Relaxed structures: Ba3Al4

Films of Ba3Al4 were cut with (010) or (100) faces. Each has the bulk's composition, and bare surfaces. The in-plane lattice was held at the bulk's, and all atoms relaxed.

The (010) surface of Ba3Al4 (Immm), 12.7 Å film, relaxed in PBEsol:
35
Lattice="20.361 0 0 0 4.5652 0 0 0 23.1653" pbc="T T F"
Ba 10.181 2.283 6.626
Ba 6.18 0 6.705
Ba 14.181 0 6.705
Al 1.38 2.283 7.532
Al 18.981 2.283 7.532
Al 2.707 0 7.566
Al 17.654 0 7.566
Al 8.895 0 8.926
Al 11.466 0 8.926
Al 7.601 2.283 8.874
Al 12.76 2.283 8.874
Ba 4.166 2.283 9.409
Ba 16.195 2.283 9.409
Ba 0 0 9.479
Al 2.818 0 11.583
Ba 6.691 0 11.583
Ba 13.67 0 11.583
Al 17.543 0 11.583
Al 1.415 2.283 11.583
Ba 10.181 2.283 11.583
Al 18.946 2.283 11.583
Ba 0 0 13.686
Ba 4.166 2.283 13.756
Ba 16.195 2.283 13.756
Al 8.895 0 14.239
Al 11.466 0 14.239
Al 7.601 2.283 14.291
Al 12.76 2.283 14.291
Al 2.707 0 15.599
Al 17.654 0 15.599
Al 1.38 2.283 15.634
Al 18.981 2.283 15.634
Ba 6.18 0 16.46
Ba 14.181 0 16.46
Ba 10.181 2.283 16.539

The (100) surface of Ba3Al4 (Immm), 11.4 Å film, relaxed in PBEsol:
35
Lattice="20.361 0 0 0 5.0826 0 0 0 22.1296" pbc="T T F"
Ba 3.657 0 6.401
Ba 16.704 0 6.401
Al 1.272 2.541 6.619
Al 19.089 2.541 6.619
Ba 10.181 2.541 6.715
Al 7.247 0 6.974
Al 13.115 0 6.974
Ba 0 0 8.816
Al 2.656 2.541 8.773
Al 17.705 2.541 8.773
Al 8.899 0 8.907
Al 11.462 0 8.907
Ba 6.289 2.541 8.964
Ba 14.072 2.541 8.964
Ba 3.711 0 11.065
Al 7.339 0 11.065
Al 13.022 0 11.065
Ba 16.65 0 11.065
Al 1.316 2.541 11.065
Ba 10.181 2.541 11.065
Al 19.045 2.541 11.065
Al 8.899 0 13.223
Al 11.462 0 13.223
Ba 6.289 2.541 13.166
Ba 14.072 2.541 13.166
Ba 0 0 13.313
Al 2.656 2.541 13.357
Al 17.705 2.541 13.357
Al 7.247 0 15.156
Al 13.115 0 15.156
Ba 10.181 2.541 15.415
Al 1.272 2.541 15.51
Al 19.089 2.541 15.51
Ba 3.657 0 15.728
Ba 16.704 0 15.728
